Relaxed structures from a DFT study of S substituting for Ti at the coincidence interface of C54 TiSi2(001) with Si-terminated 3C-SiC(111)

They can include metastable forms and reference structures, such as a clean host or a free molecule. Learned potentials proposed many of the starting structures, and made any amorphous part.

A periodic cell (SSi64Ti31), relaxed in r2SCAN:
96
Lattice="9.5577 0 0 4.7789 8.228 8.5215 4.7789 -8.228 8.5215" pbc="T T T"
Ti 1.454 -2.002 2.134
Ti 6.243 -2.046 2.135
Si 3.841 -0.686 2.141
Si 8.628 -0.696 2.135
Si 6.239 0.749 2.139
Si 1.447 0.766 2.14
Si 7.432 1.373 4.245
Si 5.052 2.802 4.224
Ti 2.62 -4.097 4.254
Ti 7.415 -4.041 4.287
Si 9.828 -2.761 4.265
Si 5.014 -2.739 4.263
Si 2.639 -1.288 4.274
Si 7.429 -1.291 4.262
Ti 5.039 0.035 4.257
Ti 9.82 0.048 4.273
Si 2.655 1.373 4.26
Si 9.822 2.809 4.255
Si 3.893 3.434 6.3
Ti 6.241 -6.126 6.39
Ti 11.009 -6.13 6.398
Si 3.826 -4.781 6.392
Si 8.641 -4.805 6.393
Si 11.008 -3.351 6.39
Si 6.22 -3.345 6.391
Ti 3.841 -2.005 6.396
Ti 8.615 -2.033 6.381
Si 6.227 -0.662 6.39
Si 11.011 -0.675 6.413
Si 8.597 0.748 6.375
Si 3.864 0.789 6.404
Ti 6.243 2.104 6.356
Ti 11.022 2.092 6.382
Si 8.628 3.44 6.377
Si 6.248 4.89 6.359
Si 11.025 4.866 6.376
Si 12.308 2.919 8.396
Ti 7.424 -8.186 8.548
Ti 12.21 -8.165 8.532
Si 5.043 -6.844 8.518
Si 9.829 -6.838 8.539
Si 7.431 -5.407 8.518
Si 12.207 -5.404 8.519
Ti 5.036 -4.074 8.509
Ti 9.819 -4.059 8.527
Si 7.414 -2.745 8.512
Si 12.207 -2.728 8.515
Si 9.782 -1.296 8.525
Si 5.043 -1.243 8.518
Ti 7.401 0.067 8.525
Si 9.741 1.434 8.471
Si 5.041 1.477 8.521
Si 7.404 2.843 8.499
Ti 5.043 4.202 8.469
Ti 9.824 4.167 8.511
Si 7.418 5.5 8.51
Si 12.213 5.479 8.529
Si 9.817 6.938 8.541
Si 5.033 6.951 8.525
Ti 12.196 0.089 8.559
Si 10.654 0.576 10.54
S 12.445 1.897 10.488
Ti 8.617 -6.138 10.645
Ti 13.399 -6.137 10.645
Si 6.227 -4.808 10.637
Si 11.019 -4.789 10.636
Si 8.616 -3.364 10.642
Si 13.4 -3.363 10.646
Ti 6.224 -2.044 10.648
Ti 11.01 -2.013 10.648
Ti 8.558 2.092 10.648
Si 6.175 3.424 10.631
Si 8.553 4.895 10.637
Si 13.45 -0.849 10.657
Si 8.501 -0.736 10.682
Si 6.178 0.766 10.671
Si 10.791 3.521 10.712
Si 13.451 4.959 10.664
Si 14.526 2.739 12.739
Ti 7.418 -4.073 12.753
Ti 12.207 -4.085 12.772
Si 14.582 -2.765 12.783
Si 9.813 -2.747 12.769
Si 7.398 -1.312 12.806
Si 12.196 -1.233 12.78
Ti 9.804 0.027 12.8
Ti 14.601 -0.006 12.835
Si 7.402 1.36 12.795
Si 9.789 2.772 12.793
Si 12.342 1.36 12.862
Ti 8.634 -2.025 14.913
Ti 13.412 -2.007 14.909
Si 11.019 -0.665 14.928
Si 15.8 -0.682 14.95
Si 8.62 0.762 14.922
Si 13.428 0.763 14.979

A periodic cell (SSi64Ti31), relaxed in r2SCAN:
96
Lattice="9.5577 0 0 4.7789 8.228 8.5215 4.7789 -8.228 8.5215" pbc="T T T"
Si 1.214 0.783 1.944
Si 5.997 0.787 1.946
Si 3.608 -0.659 1.955
Si 8.399 -0.655 1.956
Si 2.412 1.405 4.041
Si 4.806 2.826 4.042
Si 4.809 -2.72 4.093
Si 9.604 -2.738 4.104
Si 2.413 -1.267 4.095
Si 7.214 -1.263 4.089
Ti 4.814 0.054 4.071
Ti 9.596 0.077 4.092
Si 7.205 1.388 4.066
Si 9.572 2.844 4.067
Si 3.61 -4.773 6.23
Si 8.411 -4.795 6.196
Si 6.004 -3.348 6.229
Si 10.769 -3.341 6.223
Ti 3.608 -2.006 6.216
Ti 8.386 -2.007 6.219
Si 6.012 -0.684 6.2
Si 10.779 -0.675 6.219
Si 3.578 0.787 6.155
Si 8.382 0.786 6.213
Ti 6.013 2.132 6.159
Ti 10.762 2.093 6.159
Si 3.641 3.443 6.154
Si 8.394 3.442 6.212
Si 5.997 4.903 6.22
Si 10.766 4.913 6.202
Si 4.962 1.137 8.135
Si 11.814 3.089 8.136
Si 4.81 -6.824 8.34
Si 9.579 -6.837 8.33
Si 7.197 -5.388 8.331
Si 11.968 -5.401 8.341
Ti 4.802 -4.062 8.347
Si 11.969 -2.737 8.343
Ti 11.997 0.073 8.35
Si 9.605 1.402 8.341
Si 7.169 2.83 8.341
Si 4.808 6.965 8.343
Ti 9.583 -4.056 8.351
Si 7.2 -2.737 8.353
Si 4.8 -1.321 8.365
Si 9.592 -1.284 8.356
Ti 7.2 0.052 8.369
Ti 4.78 4.159 8.351
Ti 9.576 4.181 8.369
Si 7.184 5.513 8.355
Si 11.977 5.551 8.362
Si 9.577 6.966 8.354
S 13.169 2.115 9.495
Ti 8.388 -6.117 10.455
Ti 13.168 -6.116 10.464
Si 6.003 -4.786 10.466
Si 10.786 -4.782 10.465
Si 8.391 -3.342 10.478
Si 13.158 -3.343 10.479
Ti 6.001 -2.031 10.489
Ti 10.783 -2.033 10.484
Si 13.15 -0.807 10.524
Si 8.407 -0.698 10.499
Si 10.699 0.675 10.497
Ti 8.388 2.113 10.484
Si 6.08 3.554 10.499
Si 8.371 4.928 10.501
Si 13.185 5.038 10.525
Ti 5.994 6.259 10.484
Ti 10.776 6.255 10.489
Si 6.13 0.69 10.567
Si 10.647 3.534 10.565
Si 12.044 1.475 12.504
Si 14.289 2.754 12.505
Ti 11.96 -4.07 12.613
Ti 7.184 -4.046 12.592
Si 9.584 -2.731 12.615
Si 14.342 -2.735 12.61
Si 7.19 -1.278 12.614
Si 11.952 -1.26 12.626
Ti 14.367 0.028 12.625
Ti 9.588 0.061 12.635
Si 7.212 1.417 12.639
Si 9.566 2.812 12.64
Ti 7.19 4.172 12.635
Ti 11.968 4.207 12.624
Ti 8.389 -1.996 14.737
Ti 13.17 -1.997 14.74
Si 10.789 -0.657 14.745
Si 15.554 -0.653 14.75
Si 13.146 0.796 14.719
Ti 10.787 2.106 14.725
Ti 15.548 2.118 14.725
Si 8.392 0.774 14.752
Ti 11.974 0.063 16.873
Ti 16.754 0.071 16.868

A periodic cell (C28SSi70Ti20), relaxed in r2SCAN with the first 23 atoms held:
119
Lattice="7.1153 4.1324 0 -7.1577 4.1324 0 -0.29 -1.2874 25.1803" pbc="T T T"
Si -1.06 2.913 21.237
Si 0.956 5.28 21.221
Si -0.024 -0.039 21.256
Si 2.013 2.316 21.264
Si -4.133 3.515 21.3
Si 4.022 4.667 21.301
Si -2.12 5.855 21.264
C 3.356 1.147 21.791
C 0.277 1.771 21.862
C -2.76 2.281 21.937
C -5.852 2.922 21.937
C 5.426 3.492 21.93
C 2.333 4.121 21.936
C -0.731 4.649 21.858
Ti -1.344 1.059 23.666
Si -1.376 4.418 23.725
Si 1.046 -0.406 23.824
Si 0.933 2.021 23.757
Si 5.71 2.688 23.832
Si -3.173 2.805 23.844
Si 2.775 3.618 23.831
Ti 0.907 5.341 23.764
Ti 3.352 1.139 23.972
Ti 0.023 4.474 0.613
Si -2.359 2.985 0.731
Ti -4.641 4.455 0.741
Ti 4.711 4.498 0.726
Si 0.083 1.74 0.77
Si 2.441 5.948 0.755
Si -0.026 7.219 0.788
Si 2.358 3.058 0.881
Si -2.304 5.908 0.888
Si -0.064 3.093 2.839
Ti -0.01 0.346 2.905
Si -2.347 1.725 2.906
Si 2.378 1.712 2.91
Si -4.837 3.093 2.904
Si 4.708 3.121 2.906
Ti -2.41 4.445 2.895
Ti 2.338 4.508 2.908
Si -0.001 5.855 2.856
Si -1.257 1.007 5.007
Ti -3.613 2.406 5.029
Ti 1.134 2.408 5.002
Si -5.965 3.801 5.034
Si -1.199 3.801 5.001
Si 3.535 3.791 5.027
Si 1.088 5.144 5.023
Si -3.648 5.151 5.023
Ti -1.249 6.533 5.002
Si 1.034 1.003 7.138
Ti -1.297 2.402 7.113
Si 1.079 3.793 7.138
Si 5.881 3.833 7.125
Si -1.331 5.122 7.103
Si 3.412 5.132 7.14
Ti 3.45 2.414 7.157
Si -3.67 3.812 7.158
Ti 1.058 6.537 7.171
Si -0.127 1.696 9.242
Si -2.564 3.014 9.236
Si -2.466 5.798 9.196
Si 2.084 3.024 9.266
Ti -4.937 4.426 9.34
Ti -0.178 4.431 9.307
Ti 4.592 4.368 9.303
Si 2.283 5.793 9.281
Si -0.279 7.122 9.257
S 4.318 2.917 11.32
Ti -2.539 4.513 11.344
Si 0.391 -0.121 11.355
Si -2.509 1.716 11.37
Si 2.181 1.763 11.407
Si -4.577 2.924 11.462
Si -0.282 3.032 11.459
Ti 2.34 4.402 11.483
Si -0.025 5.62 11.548
Si 0.068 -0.05 13.735
Si 2.093 2.242 13.747
Si 4.167 4.735 13.657
Si -1.974 5.75 13.694
Si -0.941 2.958 13.781
Si -4.046 3.509 13.768
Si 0.976 5.299 13.768
C 2.414 4.09 14.224
C 5.473 3.469 14.271
C 0.381 1.714 14.374
C -2.66 2.342 14.377
C -5.752 2.91 14.402
C -3.71 5.264 14.419
C -0.635 4.666 14.492
Si 5.448 3.489 16.204
Si 2.389 4.088 16.202
Si 0.364 1.717 16.263
Si -2.696 2.322 16.259
Si -5.77 2.908 16.274
Si -0.675 4.675 16.318
Si -3.733 5.266 16.282
C 3.747 2.92 16.846
C 1.721 0.542 16.895
C -1.344 1.124 16.857
C -4.403 1.714 16.855
C 0.699 3.491 16.871
C -2.384 4.085 16.907
C -0.356 6.459 16.884
Si -1.368 1.129 18.749
Si 1.703 0.547 18.776
Si -4.417 1.718 18.755
Si 3.725 2.914 18.75
Si 0.667 3.488 18.752
Si -2.412 4.087 18.777
Si -0.382 6.465 18.758
C -0.003 -0.035 19.38
C 2.019 2.333 19.372
C -1.052 2.9 19.359
C -4.108 3.473 19.395
C 4.055 4.671 19.397
C 0.988 5.271 19.363
C -2.069 5.871 19.371

A periodic cell (C28SSi70Ti20), relaxed in r2SCAN with the first 23 atoms held:
119
Lattice="7.1153 4.1324 0 -7.1577 4.1324 0 -0.29 -1.2874 25.1803" pbc="T T T"
Si -1.06 2.913 21.237
Si 0.956 5.28 21.221
Si -0.024 -0.039 21.256
Si 2.013 2.316 21.264
Si -4.133 3.515 21.3
Si 4.022 4.667 21.301
Si -2.12 5.855 21.264
C 3.356 1.147 21.791
C 0.277 1.771 21.862
C -2.76 2.281 21.937
C -5.852 2.922 21.937
C 5.426 3.492 21.93
C 2.333 4.121 21.936
C -0.731 4.649 21.858
Ti -1.344 1.059 23.666
Si -1.376 4.418 23.725
Si 1.046 -0.406 23.824
Si 0.933 2.021 23.757
Si 5.71 2.688 23.832
Si -3.173 2.805 23.844
Si 2.775 3.618 23.831
Ti 0.907 5.341 23.764
Ti 3.352 1.139 23.972
Ti 0.041 4.482 0.607
Si -2.341 2.992 0.726
Ti -4.625 4.463 0.733
Ti 4.726 4.503 0.719
Si 2.459 5.956 0.747
Si 0.102 1.747 0.763
Si -0.011 7.222 0.783
Si 2.373 3.068 0.878
Si -2.29 5.913 0.879
Si -0.019 3.099 2.837
Si 0.047 5.861 2.849
Ti 0.036 0.349 2.89
Si -2.298 1.729 2.885
Si 2.416 1.723 2.903
Si -4.795 3.103 2.891
Si 4.755 3.126 2.898
Ti -2.366 4.454 2.88
Ti 2.38 4.519 2.901
Si -1.2 1.01 4.977
Ti -3.555 2.426 4.988
Ti 1.193 2.428 5.009
Si -5.91 3.796 5.021
Si -1.138 3.837 4.976
Si 3.595 3.806 5.011
Si -3.597 5.171 5.003
Si 1.147 5.161 5.036
Ti -1.188 6.536 4.992
Ti -1.224 2.443 7.029
Si 1.183 1.016 7.121
Si -3.57 3.84 7.112
Si 5.956 3.808 7.084
Si 3.484 5.18 7.076
Ti 3.577 2.42 7.155
Si 1.133 3.807 7.175
Si -1.252 5.136 7.163
Ti 1.112 6.551 7.209
Si -0.121 1.609 9.058
Si -2.506 3.06 9.126
Si 2.378 3.155 9.229
Ti 4.667 4.472 9.159
Si -2.335 5.788 9.324
Si 2.395 5.858 9.311
Si -0.179 7.378 9.319
Ti -0.051 4.414 9.43
Ti -4.779 4.46 9.364
Si 0.935 2.371 11.04
Si 3.424 1.814 11.27
Si -2.374 1.348 11.359
Si 0.638 0.051 11.469
Si -4.447 3.004 11.504
Ti 5.514 3.041 11.552
Ti 2.48 4.333 11.584
Si 0.456 5.8 11.592
S -1.343 3.226 11.794
Si 2.061 2.305 13.664
Si 4.154 4.711 13.721
Si -2.048 5.799 13.671
Si 0.092 -0.054 13.764
Si -4.101 3.453 13.783
Si 0.967 5.288 13.813
Si -1.022 2.935 13.905
C 5.466 3.478 14.306
C 2.404 4.096 14.27
C -3.762 5.245 14.346
C 0.358 1.744 14.355
C -2.707 2.315 14.427
C -0.7 4.673 14.449
C -5.774 2.887 14.465
Si 5.432 3.484 16.225
Si 2.375 4.084 16.222
Si -3.768 5.261 16.242
Si 0.347 1.726 16.263
Si -2.73 2.308 16.295
Si -5.788 2.9 16.308
Si -0.712 4.685 16.303
C 3.727 2.906 16.84
C 1.7 0.547 16.889
C -1.359 1.122 16.864
C -4.425 1.705 16.888
C 0.672 3.502 16.861
C -2.415 4.086 16.892
C -0.379 6.453 16.893
Si 1.692 0.552 18.776
Si -1.376 1.127 18.757
Si -4.429 1.714 18.773
Si 3.712 2.907 18.752
Si 0.65 3.492 18.751
Si -2.429 4.091 18.773
Si -0.396 6.461 18.767
C -0.011 -0.037 19.378
C 2.005 2.336 19.366
C -1.066 2.902 19.353
C -4.12 3.475 19.392
C 4.047 4.666 19.397
C 0.975 5.269 19.366
C -2.081 5.868 19.37

A periodic cell (C28SSi70Ti20), relaxed in r2SCAN with the first 23 atoms held:
119
Lattice="7.1153 4.1324 0 -7.1577 4.1324 0 -0.29 -1.2874 25.1803" pbc="T T T"
Si -1.06 2.913 21.237
Si 0.956 5.28 21.221
Si -0.024 -0.039 21.256
Si 2.013 2.316 21.264
Si -4.133 3.515 21.3
Si 4.022 4.667 21.301
Si -2.12 5.855 21.264
C 3.356 1.147 21.791
C 0.277 1.771 21.862
C -2.76 2.281 21.937
C -5.852 2.922 21.937
C 5.426 3.492 21.93
C 2.333 4.121 21.936
C -0.731 4.649 21.858
Ti -1.344 1.059 23.666
Si -1.376 4.418 23.725
Si 1.046 -0.406 23.824
Si 0.933 2.021 23.757
Si 5.71 2.688 23.832
Si -3.173 2.805 23.844
Si 2.775 3.618 23.831
Ti 0.907 5.341 23.764
Ti 3.352 1.139 23.972
Ti 0.064 4.539 0.597
Si -2.319 3.039 0.725
Ti -4.603 4.512 0.722
Ti 4.742 4.555 0.711
Si 2.478 6.006 0.735
Si 0.114 1.801 0.752
Si 0.007 7.284 0.776
Si 2.389 3.122 0.864
Si -2.27 5.97 0.871
Si -0.029 3.177 2.812
Si 0.034 5.935 2.831
Ti 0.033 0.429 2.879
Si -2.304 1.8 2.88
Si 2.425 1.789 2.873
Si -4.79 3.169 2.875
Si 4.753 3.196 2.886
Ti -2.368 4.522 2.864
Ti 2.377 4.588 2.878
Ti 1.211 2.55 4.94
Si -1.181 1.143 4.975
Ti -3.537 2.558 4.988
Si -5.894 3.921 4.987
Si 3.601 3.943 4.988
Si -1.125 3.961 4.964
Si -3.581 5.283 4.973
Si 1.167 5.303 4.99
Ti -1.177 6.668 4.983
Si 1.203 1.176 7.039
Ti -1.25 2.577 7.047
Si 1.088 3.953 7.045
Ti 3.56 2.553 7.084
Si -3.602 3.982 7.117
Si 5.94 3.952 7.104
Si -1.252 5.307 7.135
Si 3.494 5.311 7.095
Ti 1.138 6.707 7.154
Si -0.063 1.709 8.985
Si 2.379 3.571 8.982
Si -2.494 3.242 9.184
Si -2.392 6.07 9.24
Ti -0.031 4.631 9.317
Ti 4.726 4.704 9.273
Ti -4.81 4.768 9.34
Si 2.383 6.042 9.32
Si -0.121 7.489 9.262
Si 1.022 2.78 10.78
Si -1.245 2.336 11.15
Ti -2.277 4.619 11.315
Ti 5.747 2.856 11.393
Si -4.387 3.247 11.439
Si 0.675 0.086 11.459
Si 0.802 5.674 11.514
Si 3.045 2.074 11.644
S 3.817 4.311 11.646
Si -1.044 2.832 13.701
Si -2.04 5.717 13.735
Si 0.086 -0.118 13.761
Si 2.107 2.216 13.815
Si -4.078 3.433 13.802
Si 4.063 4.594 13.836
Si 1.016 5.203 13.787
C 0.353 1.674 14.343
C 5.454 3.421 14.319
C -2.718 2.226 14.371
C -5.761 2.832 14.441
C 2.381 4.011 14.404
C -0.669 4.575 14.399
C -3.729 5.171 14.481
Si 5.438 3.43 16.248
Si 0.34 1.678 16.257
Si -2.722 2.253 16.274
Si -5.779 2.852 16.299
Si 2.365 4.029 16.288
Si -0.695 4.604 16.275
Si -3.75 5.201 16.32
C 1.695 0.498 16.904
C -1.358 1.074 16.866
C -4.417 1.667 16.899
C 3.738 2.859 16.889
C 0.666 3.442 16.889
C -2.392 4.02 16.904
C -0.37 6.39 16.876
Si 1.687 0.521 18.783
Si -1.375 1.098 18.76
Si -4.424 1.693 18.779
Si 3.72 2.878 18.774
Si 0.646 3.458 18.764
Si -2.416 4.052 18.781
Si -0.391 6.423 18.759
C -0.013 -0.067 19.378
C 2.006 2.309 19.375
C -1.063 2.87 19.367
C -4.116 3.454 19.399
C 4.049 4.644 19.406
C 0.979 5.243 19.368
C -2.073 5.837 19.376

A periodic cell (C28SSi70Ti20), relaxed in r2SCAN with the first 23 atoms held:
119
Lattice="7.1153 4.1324 0 -7.1577 4.1324 0 -0.29 -1.2874 25.1803" pbc="T T T"
Si -1.06 2.913 21.237
Si 0.956 5.28 21.221
Si -0.024 -0.039 21.256
Si 2.013 2.316 21.264
Si -4.133 3.515 21.3
Si 4.022 4.667 21.301
Si -2.12 5.855 21.264
C 3.356 1.147 21.791
C 0.277 1.771 21.862
C -2.76 2.281 21.937
C -5.852 2.922 21.937
C 5.426 3.492 21.93
C 2.333 4.121 21.936
C -0.731 4.649 21.858
Ti -1.344 1.059 23.666
Si -1.376 4.418 23.725
Si 1.046 -0.406 23.824
Si 0.933 2.021 23.757
Si 5.71 2.688 23.832
Si -3.173 2.805 23.844
Si 2.775 3.618 23.831
Ti 0.907 5.341 23.764
Ti 3.352 1.139 23.972
Ti 0.074 4.506 0.62
Si -2.313 3.019 0.739
Ti -4.6 4.476 0.739
Ti 4.753 4.517 0.735
Si 0.126 1.764 0.768
Si 2.491 5.974 0.752
Si 0.011 7.238 0.795
Si 2.401 3.078 0.893
Si -2.259 5.927 0.893
Si 0.061 3.121 2.848
Ti 0.122 0.367 2.901
Si 2.505 1.732 2.928
Si -2.242 1.751 2.893
Si -4.722 3.11 2.911
Si 4.825 3.137 2.929
Ti -2.293 4.476 2.919
Ti 2.453 4.533 2.915
Si 0.125 5.889 2.879
Si -1.126 1.058 4.959
Ti -3.47 2.446 5.027
Ti 1.281 2.433 5.032
Si -5.814 3.811 5.044
Si -1.048 3.834 4.995
Si 3.684 3.847 5.054
Si -3.502 5.191 5.081
Si 1.258 5.18 5.07
Ti -1.109 6.572 5.052
Ti -1.04 2.434 7.081
Si 6.047 3.977 7.082
Si -1.047 5.119 7.123
Si 1.266 0.989 7.162
Si -3.457 3.809 7.187
Si 1.396 3.822 7.166
Si 3.736 5.195 7.16
Ti 3.741 2.471 7.262
Ti 1.272 6.558 7.26
Si 0.224 1.83 9.177
Si -2.312 2.801 9.201
Si -2.284 5.378 9.217
S 5.12 3.476 9.259
Ti 0.116 4.394 9.3
Si 2.302 3.002 9.412
Ti -4.725 4.437 9.415
Si 2.561 5.692 9.35
Si 0.155 7.01 9.561
Si 0.432 0.542 11.247
Si -2.559 1.537 11.27
Si 3.124 1.935 11.435
Ti -2.28 4.211 11.37
Si -4.497 2.932 11.534
Si 0.052 3.037 11.457
Si 0.015 5.575 11.547
Ti 2.318 4.365 11.724
Ti 5.371 3.314 11.779
Si 0.025 -0.051 13.709
Si 2.031 2.293 13.671
Si -1.043 2.943 13.712
Si 4.052 4.725 13.708
Si -2.127 5.736 13.729
Si -4.14 3.479 13.784
Si 0.906 5.313 13.801
C 5.396 3.459 14.247
C 0.315 1.724 14.32
C 2.325 4.103 14.275
C -2.737 2.325 14.377
C -5.835 2.912 14.428
C -0.732 4.665 14.446
C -3.82 5.251 14.418
Si 0.309 1.72 16.232
Si 5.392 3.481 16.197
Si 2.326 4.09 16.212
Si -2.754 2.313 16.258
Si -5.832 2.91 16.288
Si -0.743 4.672 16.296
Si -3.806 5.263 16.279
C -1.393 1.118 16.837
C 3.693 2.918 16.839
C 1.659 0.546 16.893
C -4.458 1.715 16.862
C 0.635 3.491 16.857
C -2.443 4.082 16.894
C -0.416 6.452 16.876
Si -1.398 1.125 18.742
Si 3.694 2.913 18.749
Si 0.629 3.487 18.745
Si 1.667 0.55 18.775
Si -4.449 1.719 18.757
Si -2.446 4.086 18.771
Si -0.418 6.461 18.756
C -0.033 -0.037 19.376
C 1.989 2.336 19.367
C -1.082 2.897 19.353
C -4.137 3.475 19.392
C 4.028 4.671 19.393
C 0.958 5.269 19.359
C -2.098 5.868 19.368

A periodic cell (C28SSi70Ti20), relaxed in r2SCAN with the first 23 atoms held:
119
Lattice="7.1153 4.1324 0 -7.1577 4.1324 0 -0.29 -1.2874 25.1803" pbc="T T T"
Si -1.06 2.913 21.237
Si 0.956 5.28 21.221
Si -0.024 -0.039 21.256
Si 2.013 2.316 21.264
Si -4.133 3.515 21.3
Si 4.022 4.667 21.301
Si -2.12 5.855 21.264
C 3.356 1.147 21.791
C 0.277 1.771 21.862
C -2.76 2.281 21.937
C -5.852 2.922 21.937
C 5.426 3.492 21.93
C 2.333 4.121 21.936
C -0.731 4.649 21.858
Ti -1.344 1.059 23.666
Si -1.376 4.418 23.725
Si 1.046 -0.406 23.824
Si 0.933 2.021 23.757
Si 5.71 2.688 23.832
Si -3.173 2.805 23.844
Si 2.775 3.618 23.831
Ti 0.907 5.341 23.764
Ti 3.352 1.139 23.972
Ti 0.054 4.507 0.616
Si -2.332 3.017 0.741
Ti -4.614 4.483 0.741
Ti 4.736 4.527 0.731
Si 0.115 1.767 0.778
Si 2.474 5.98 0.753
Si -0.002 7.254 0.797
Si 2.382 3.087 0.885
Si -2.277 5.935 0.892
Ti 0.051 0.384 2.929
Si 2.435 1.747 2.914
Si -2.281 1.762 2.918
Si -4.777 3.13 2.912
Si -0.008 3.133 2.856
Si 4.764 3.161 2.912
Ti -2.349 4.48 2.911
Ti 2.397 4.548 2.909
Si 0.062 5.894 2.859
Si -1.181 1.086 5.041
Ti -3.536 2.469 5.039
Ti 1.217 2.471 5.02
Si -1.098 3.877 5.042
Si 3.606 3.86 5.03
Si -3.575 5.221 5.031
Si 1.153 5.194 5.039
Ti -1.174 6.598 5.005
Si -5.877 3.839 5.051
Si 5.985 3.871 7.12
Si 3.488 5.196 7.131
Si 1.176 1.077 7.158
Ti -1.209 2.507 7.205
Ti 3.57 2.474 7.193
Si -3.565 3.894 7.157
Si 1.212 3.905 7.167
Si -1.207 5.245 7.169
Ti 1.139 6.603 7.234
Si -2.824 2.817 9.216
S -0.873 4.064 9.211
Ti 4.699 4.474 9.208
Si 0.023 1.541 9.272
Si 2.264 3.037 9.408
Ti -4.763 4.458 9.398
Si 2.143 5.695 9.401
Si -2.557 6.048 9.406
Si -0.14 7.368 9.454
Ti -2.135 4.31 11.25
Si 0.192 2.969 11.313
Si -2.382 1.575 11.382
Si 3.061 1.874 11.441
Si 0.775 0.336 11.459
Si -4.369 2.97 11.528
Si 0.236 5.567 11.47
Ti 5.468 3.15 11.665
Ti 2.441 4.372 11.665
Si 0.088 -0.088 13.736
Si 2.067 2.248 13.686
Si -1.026 2.895 13.693
Si 4.121 4.697 13.709
Si -2.075 5.715 13.711
Si -4.096 3.451 13.793
Si 0.964 5.298 13.778
C 5.452 3.434 14.246
C 0.345 1.703 14.326
C 2.38 4.071 14.254
C -2.702 2.297 14.397
C -0.686 4.628 14.411
C -3.769 5.222 14.414
C -5.78 2.878 14.453
Si 0.336 1.704 16.236
Si 5.426 3.461 16.201
Si 2.363 4.07 16.207
Si -2.724 2.293 16.267
Si -5.795 2.885 16.299
Si -0.708 4.647 16.275
Si -3.772 5.242 16.275
C -1.364 1.098 16.844
C 3.724 2.898 16.836
C 1.689 0.529 16.893
C -4.426 1.692 16.872
C 0.668 3.476 16.851
C -2.41 4.064 16.89
C -0.387 6.428 16.872
Si -1.379 1.113 18.746
Si 3.711 2.902 18.748
Si 0.647 3.479 18.742
Si 1.685 0.54 18.774
Si -4.43 1.705 18.762
Si -2.426 4.076 18.769
Si -0.401 6.447 18.754
C -0.017 -0.049 19.375
C 2.004 2.327 19.365
C -1.066 2.888 19.352
C -4.121 3.466 19.391
C 4.045 4.66 19.395
C 0.973 5.259 19.36
C -2.084 5.858 19.368

A slab (C28SSi70Ti20, net moment 1 μB), relaxed in r2SCAN with the first 23 atoms held:
119
Lattice="7.1153 4.1324 0 -7.1577 4.1324 0 0 0 36.32" pbc="T T F"
Si 2.013 2.316 14.02
Si -1.06 2.913 13.993
Si 0.956 5.28 13.977
Si -2.12 5.855 14.02
Si -0.066 8.226 14.012
Si -4.133 3.515 14.056
Si 4.022 4.667 14.057
C -3.802 5.279 14.547
C 0.277 1.771 14.618
C -0.731 4.649 14.614
C -2.76 2.281 14.693
C 5.426 3.492 14.686
C 2.333 4.121 14.692
C 1.263 7.054 14.693
Ti -1.344 1.059 16.422
Si 0.933 2.021 16.514
Si -1.376 4.418 16.481
Ti 0.907 5.341 16.52
Si -3.173 2.805 16.6
Si 2.775 3.618 16.587
Si -6.112 3.726 16.58
Si -1.448 6.82 16.588
Ti -3.806 5.271 16.728
Si 2.006 2.318 6.502
Si -1.057 2.916 6.505
Si -4.112 3.499 6.5
Si 4.035 4.677 6.502
Si 0.969 5.273 6.504
Si -2.089 5.854 6.5
Si -0.062 8.226 6.504
C 0.304 1.733 7.104
C -2.753 2.316 7.103
C 5.397 3.494 7.098
C 2.332 4.092 7.1
C -0.728 4.682 7.111
C -3.79 5.271 7.102
C 1.302 7.046 7.101
Si 0.304 1.729 9.001
Si -2.756 2.318 8.999
Si 5.394 3.498 8.995
Si 2.331 4.09 8.998
Si -0.733 4.682 9.003
Si -3.791 5.273 8.999
Si 1.302 7.043 9
C -1.395 1.134 9.617
C 3.695 2.912 9.617
C 0.629 3.502 9.615
C -2.433 4.091 9.619
C -5.487 4.682 9.622
C 2.664 5.857 9.62
C -0.396 6.454 9.615
Si -1.398 1.134 11.507
Si 3.695 2.909 11.511
Si 0.625 3.494 11.501
Si -2.439 4.093 11.512
Si -5.484 4.683 11.516
Si 2.671 5.859 11.512
Si -0.405 6.46 11.501
C 1.986 2.336 12.121
C -1.083 2.905 12.113
C -4.131 3.482 12.143
C 0.964 5.272 12.117
C -2.089 5.869 12.121
C -0.07 8.229 12.126
C 4.029 4.672 12.152
Ti -0.23 3.203 18.561
Si -0.167 0.465 18.716
Si -2.611 1.711 18.68
Ti -4.899 3.177 18.684
Ti 4.454 3.22 18.68
Si 2.184 4.675 18.695
Si -0.287 5.941 18.738
Si 2.1 1.776 18.828
Si -2.561 4.634 18.83
Si -0.261 1.813 20.804
Ti -2.596 3.167 20.845
Si -0.19 4.582 20.81
Ti 2.148 3.229 20.854
Si -4.97 4.563 20.862
Si 4.579 4.585 20.865
Si 2.092 5.945 20.864
Si -2.636 5.972 20.867
Ti -0.244 7.335 20.862
Ti 0.973 1.134 22.969
Si -1.362 2.545 22.976
Si 3.363 2.527 22.98
Si -3.814 3.866 22.973
Si 0.914 3.861 22.981
Si 5.688 3.87 22.983
Ti -1.419 5.264 22.969
Ti 3.334 5.263 22.999
Si 0.983 6.658 22.983
Ti -1.414 1.145 25.096
Si -3.773 2.543 25.121
Si 1.019 2.523 25.095
Si -6.223 3.858 25.115
Si -1.485 3.884 25.117
Si 3.345 3.852 25.135
Ti -3.804 5.26 25.095
Ti 0.955 5.26 25.107
Si -1.395 6.669 25.115
Si -0.149 0.618 27.189
Ti -0.198 3.216 27.206
Si 2.172 4.554 27.221
Si -0.34 5.782 27.246
Si -2.593 1.849 27.262
Si 2.227 1.826 27.269
Ti -5.019 3.179 27.286
Ti 4.595 3.208 27.307
Si -2.604 4.614 27.274
Si -0.305 7.309 29.074
Si -5.36 4.675 29.311
Si 2.213 5.717 29.302
Ti 2.232 3.147 29.409
Ti -2.669 3.304 29.413
Si 4.537 4.757 29.38
Si -0.256 2.033 29.46
Si -0.161 4.441 29.538
S -3.9 5.1 30.783
